Relaxed structures: P63/mmc MoSe2(0001) on P63mc CdSe(0001)B

7 cells of MoSe2(0001) on 4 of CdSe(0001)B, with [1-540] along [11-20]; the film is strained by −1.1% and −1.1% in the plane and +0.9% along its normal. The learned potential PET-MAD placed the film on the substrate, for up to three pairs of terminations. DFT then relaxed up to 6 Å on each side of the interface, with the rest of the substrate held and the rest of the film rigid, and the same atoms of each slab alone.

The interface (28 Cd, 28 Mo and 84 Se atoms), relaxed in r2SCAN+rVV10:
140
Lattice="8.6569 0 0 4.3285 7.4971 0 0 0 61.44" pbc="T T F"
Se 6.492 0.997 6.73
Cd 4.493 2.607 6.739
Cd 8.494 2.604 6.742
Se 4.094 5.141 6.739
Se 8.878 5.14 6.739
Cd 6.485 6.068 6.745
Se 2.164 1.26 6.769
Cd 6.494 1.196 9.361
Cd 2.165 1.254 9.444
Cd 4.28 5.027 9.371
Cd 8.703 5.027 9.37
Se 4.347 2.511 10.274
Se 8.636 2.511 10.274
Se 6.49 6.231 10.275
Se 10.819 6.251 10.339
Cd 4.329 2.499 12.94
Cd 8.657 2.499 12.94
Cd 6.493 6.248 12.94
Cd 10.821 6.248 12.94
Se 2.164 1.25 13.812
Se 6.493 1.25 13.812
Se 4.329 4.998 13.812
Se 8.657 4.998 13.812
Cd 2.164 1.25 16.464
Cd 6.493 1.25 16.464
Cd 4.329 4.998 16.464
Cd 8.657 4.998 16.464
Se 4.329 2.499 17.336
Se 8.657 2.499 17.336
Se 6.493 6.248 17.336
Se 10.821 6.248 17.336
Cd 4.329 2.499 19.988
Cd 8.657 2.499 19.988
Cd 6.493 6.248 19.988
Cd 10.821 6.248 19.988
Se 2.164 1.25 20.86
Se 6.493 1.25 20.86
Se 4.329 4.998 20.86
Se 8.657 4.998 20.86
Cd 2.164 1.25 23.513
Cd 6.493 1.25 23.513
Cd 4.329 4.998 23.513
Cd 8.657 4.998 23.513
Se 8.66 2.496 24.335
Se 6.491 6.253 24.307
Se 4.323 2.494 24.356
Se 10.823 6.252 24.501
Cd 6.472 6.45 26.91
Cd 4.197 2.413 26.987
Cd 8.795 2.429 26.953
Cd 10.866 6.331 27.175
Se 4.414 4.974 27.919
Se 8.602 5.012 27.854
Se 6.508 1.382 28.006
Se 2.15 1.252 28.113
Cd 6.556 3.876 29.035
Se 8.271 0.914 31.52
Se 2.702 1.994 31.528
Se 8.899 4.118 31.54
Se 3.314 5.206 31.53
Se 6.414 6.274 31.519
Se 9.5 7.332 31.516
Se 5.795 3.068 31.571
Mo 1.47 0.567 33.194
Mo 4.545 1.616 33.198
Mo 7.668 2.695 33.21
Mo 10.752 3.771 33.212
Mo 5.169 4.864 33.206
Mo 8.27 5.911 33.197
Mo 11.357 6.99 33.198
Se 8.273 0.911 34.872
Se 2.704 1.982 34.878
Se 5.791 3.057 34.861
Se 8.89 4.129 34.876
Se 3.32 5.209 34.877
Se 6.417 6.279 34.868
Se 9.502 7.339 34.869
Se 1.464 0.557 38.103
Se 4.556 1.628 38.103
Se 7.647 2.699 38.103
Se 10.739 3.77 38.103
Se 5.174 4.841 38.103
Se 8.266 5.912 38.103
Se 11.357 6.983 38.103
Mo 8.265 0.914 39.774
Mo 2.7 1.985 39.774
Mo 5.792 3.056 39.774
Mo 8.883 4.127 39.774
Mo 3.318 5.198 39.774
Mo 6.41 6.269 39.774
Mo 9.502 7.34 39.774
Se 1.464 0.557 41.446
Se 4.556 1.628 41.446
Se 7.647 2.699 41.446
Se 10.739 3.77 41.446
Se 5.174 4.841 41.446
Se 8.266 5.912 41.446
Se 11.357 6.984 41.446
Se 8.274 0.917 44.721
Se 2.708 1.988 44.721
Se 5.8 3.059 44.721
Se 8.892 4.13 44.721
Se 3.327 5.201 44.721
Se 6.418 6.272 44.721
Se 9.51 7.343 44.721
Mo 1.472 0.56 46.392
Mo 4.564 1.631 46.392
Mo 7.656 2.702 46.392
Mo 10.748 3.773 46.392
Mo 5.182 4.844 46.392
Mo 8.274 5.915 46.392
Mo 11.366 6.986 46.392
Se 8.275 0.916 48.064
Se 2.71 1.987 48.064
Se 5.801 3.058 48.064
Se 8.893 4.129 48.064
Se 3.328 5.2 48.064
Se 6.42 6.271 48.064
Se 9.511 7.342 48.064
Se 1.475 0.558 51.345
Se 4.567 1.63 51.345
Se 7.659 2.7 51.345
Se 10.751 3.772 51.345
Se 5.185 4.843 51.345
Se 8.277 5.913 51.345
Se 11.369 6.985 51.345
Mo 8.277 0.916 53.006
Mo 2.712 1.987 53.006
Mo 5.804 3.058 53.006
Mo 8.895 4.129 53.006
Mo 3.33 5.2 53.006
Mo 6.422 6.271 53.006
Mo 9.514 7.342 53.006
Se 1.477 0.56 54.674
Se 4.569 1.631 54.674
Se 7.661 2.702 54.674
Se 10.752 3.773 54.674
Se 5.187 4.844 54.674
Se 8.279 5.915 54.674
Se 11.371 6.986 54.674

The strained slab of P63/mmc MoSe2(0001) alone (28 Mo and 56 Se atoms), relaxed in r2SCAN+rVV10:
84
Lattice="8.6569 0 0 4.3285 7.4971 0 0 0 38.4" pbc="T T F"
Se 8.276 0.94 7.616
Se 2.711 2.01 7.616
Se 5.803 3.082 7.616
Se 8.895 4.153 7.616
Se 3.329 5.223 7.616
Se 6.421 6.295 7.616
Se 9.513 7.366 7.616
Mo 1.476 0.583 9.284
Mo 4.567 1.654 9.284
Mo 7.659 2.725 9.284
Mo 10.751 3.796 9.284
Mo 5.186 4.867 9.284
Mo 8.277 5.938 9.284
Mo 11.369 7.009 9.284
Se 8.277 0.939 10.953
Se 2.712 2.01 10.953
Se 5.803 3.081 10.953
Se 8.895 4.152 10.953
Se 3.33 5.223 10.953
Se 6.422 6.295 10.953
Se 9.513 7.365 10.953
Se 1.475 0.577 14.219
Se 4.566 1.647 14.219
Se 7.658 2.719 14.219
Se 10.75 3.789 14.219
Se 5.185 4.861 14.219
Se 8.276 5.932 14.219
Se 11.368 7.003 14.219
Mo 8.276 0.933 15.89
Mo 2.711 2.004 15.89
Mo 5.802 3.075 15.89
Mo 8.894 4.146 15.89
Mo 3.329 5.217 15.89
Mo 6.421 6.288 15.89
Mo 9.513 7.36 15.89
Se 1.475 0.577 17.562
Se 4.566 1.648 17.562
Se 7.658 2.719 17.562
Se 10.75 3.79 17.562
Se 5.185 4.861 17.562
Se 8.277 5.932 17.562
Se 11.368 7.003 17.562
Se 8.284 0.937 20.837
Se 2.719 2.008 20.837
Se 5.811 3.079 20.837
Se 8.903 4.15 20.837
Se 3.337 5.221 20.837
Se 6.429 6.292 20.837
Se 9.521 7.363 20.837
Mo 1.483 0.58 22.508
Mo 4.575 1.651 22.508
Mo 7.667 2.722 22.508
Mo 10.758 3.793 22.508
Mo 5.193 4.864 22.508
Mo 8.285 5.935 22.508
Mo 11.377 7.006 22.508
Se 8.285 0.936 24.18
Se 2.72 2.007 24.18
Se 5.812 3.078 24.18
Se 8.904 4.149 24.18
Se 3.339 5.22 24.18
Se 6.43 6.291 24.18
Se 9.522 7.362 24.18
Se 1.486 0.578 27.461
Se 4.578 1.649 27.461
Se 7.669 2.72 27.461
Se 10.761 3.791 27.461
Se 5.196 4.862 27.461
Se 8.288 5.933 27.461
Se 11.38 7.004 27.461
Mo 8.288 0.935 29.122
Mo 2.723 2.006 29.122
Mo 5.814 3.077 29.122
Mo 8.906 4.148 29.122
Mo 3.341 5.219 29.122
Mo 6.433 6.29 29.122
Mo 9.524 7.361 29.122
Se 1.488 0.579 30.79
Se 4.58 1.65 30.79
Se 7.671 2.721 30.79
Se 10.763 3.792 30.79
Se 5.198 4.863 30.79
Se 8.29 5.934 30.79
Se 11.382 7.005 30.79

The interface (28 Cd, 28 Mo and 84 Se atoms), relaxed in r2SCAN+rVV10:
140
Lattice="8.6569 0 0 4.3285 7.4971 0 0 0 64.8" pbc="T T F"
Se 6.383 1.331 6.549
Cd 6.482 1.27 8.952
Cd 2.161 1.371 10.444
Cd 8.777 4.93 10.441
Cd 4.221 4.948 10.451
Se 6.501 6.246 10.523
Se 4.492 2.409 10.574
Se 8.476 2.395 10.562
Se 10.818 6.468 10.558
Cd 8.631 2.483 13.25
Cd 6.494 6.247 13.236
Cd 10.822 6.278 13.247
Cd 4.355 2.484 13.255
Se 2.164 1.25 14.084
Se 6.493 1.25 14.084
Se 4.329 4.998 14.084
Se 8.657 4.998 14.084
Cd 2.164 1.25 16.737
Cd 6.493 1.25 16.737
Cd 4.329 4.998 16.737
Cd 8.657 4.998 16.737
Se 4.329 2.499 17.609
Se 8.657 2.499 17.609
Se 6.493 6.248 17.609
Se 10.821 6.248 17.609
Cd 4.329 2.499 20.261
Cd 8.657 2.499 20.261
Cd 6.493 6.248 20.261
Cd 10.821 6.248 20.261
Se 2.164 1.25 21.133
Se 6.493 1.25 21.133
Se 4.329 4.998 21.133
Se 8.657 4.998 21.133
Cd 2.164 1.25 23.785
Cd 6.493 1.25 23.785
Cd 4.329 4.998 23.785
Cd 8.657 4.998 23.785
Se 4.329 2.499 24.657
Se 8.657 2.499 24.657
Se 6.493 6.248 24.657
Se 10.821 6.248 24.657
Cd 4.327 2.503 27.304
Cd 8.64 2.497 27.304
Cd 6.493 6.236 27.304
Cd 10.812 6.242 27.3
Se 2.158 1.248 28.087
Se 6.483 1.236 28.196
Se 4.318 5.004 28.194
Se 8.662 4.996 28.203
Cd 2.149 1.247 30.726
Cd 6.47 1.758 30.793
Cd 4.761 4.748 30.794
Cd 8.204 4.733 30.801
Se 8.711 2.439 31.84
Se 4.23 2.461 31.834
Se 6.487 6.336 31.84
Se 3.94 0.901 35.071
Se 7.029 1.978 35.072
Se 10.14 3.054 35.072
Se 4.565 4.132 35.073
Se 7.663 5.187 35.074
Se 10.748 6.265 35.063
Se 5.176 7.345 35.069
Mo 5.798 0.551 36.739
Mo 8.892 1.63 36.737
Mo 3.333 2.694 36.738
Mo 6.419 3.767 36.738
Mo 9.515 4.836 36.741
Mo 3.946 5.914 36.74
Mo 7.034 6.976 36.737
Se 3.942 0.906 38.408
Se 7.035 1.981 38.407
Se 10.133 3.051 38.409
Se 4.565 4.126 38.408
Se 7.656 5.192 38.408
Se 10.748 6.266 38.408
Se 5.181 7.341 38.408
Se 5.8 0.555 41.639
Se 8.892 1.626 41.639
Se 3.327 2.697 41.639
Se 6.418 3.768 41.639
Se 9.51 4.84 41.639
Se 3.945 5.911 41.639
Se 7.037 6.982 41.639
Mo 3.944 0.912 43.31
Mo 7.036 1.983 43.31
Mo 10.128 3.054 43.31
Mo 4.563 4.125 43.31
Mo 7.655 5.196 43.31
Mo 10.746 6.267 43.31
Mo 5.181 7.338 43.31
Se 5.8 0.556 44.982
Se 8.892 1.627 44.982
Se 3.327 2.698 44.982
Se 6.419 3.769 44.982
Se 9.51 4.84 44.982
Se 3.945 5.911 44.982
Se 7.037 6.982 44.982
Se 3.953 0.916 48.257
Se 7.045 1.987 48.257
Se 10.136 3.058 48.257
Se 4.571 4.129 48.257
Se 7.663 5.2 48.257
Se 10.755 6.271 48.257
Se 5.19 7.342 48.257
Mo 5.809 0.558 49.928
Mo 8.9 1.63 49.928
Mo 3.335 2.701 49.928
Mo 6.427 3.772 49.928
Mo 9.519 4.843 49.928
Mo 3.954 5.914 49.928
Mo 7.045 6.985 49.928
Se 3.954 0.915 51.6
Se 7.046 1.986 51.6
Se 10.138 3.057 51.6
Se 4.572 4.128 51.6
Se 7.664 5.199 51.6
Se 10.756 6.27 51.6
Se 5.191 7.341 51.6
Se 5.812 0.557 54.881
Se 8.903 1.628 54.881
Se 3.338 2.699 54.881
Se 6.43 3.77 54.881
Se 9.522 4.841 54.881
Se 3.957 5.912 54.881
Se 7.048 6.983 54.881
Mo 3.957 0.914 56.542
Mo 7.048 1.985 56.542
Mo 10.14 3.056 56.542
Mo 4.575 4.127 56.542
Mo 7.667 5.198 56.542
Mo 10.758 6.269 56.542
Mo 5.193 7.34 56.542
Se 5.814 0.558 58.21
Se 8.905 1.629 58.21
Se 3.34 2.7 58.21
Se 6.432 3.771 58.21
Se 9.524 4.842 58.21
Se 3.958 5.913 58.21
Se 7.05 6.984 58.21
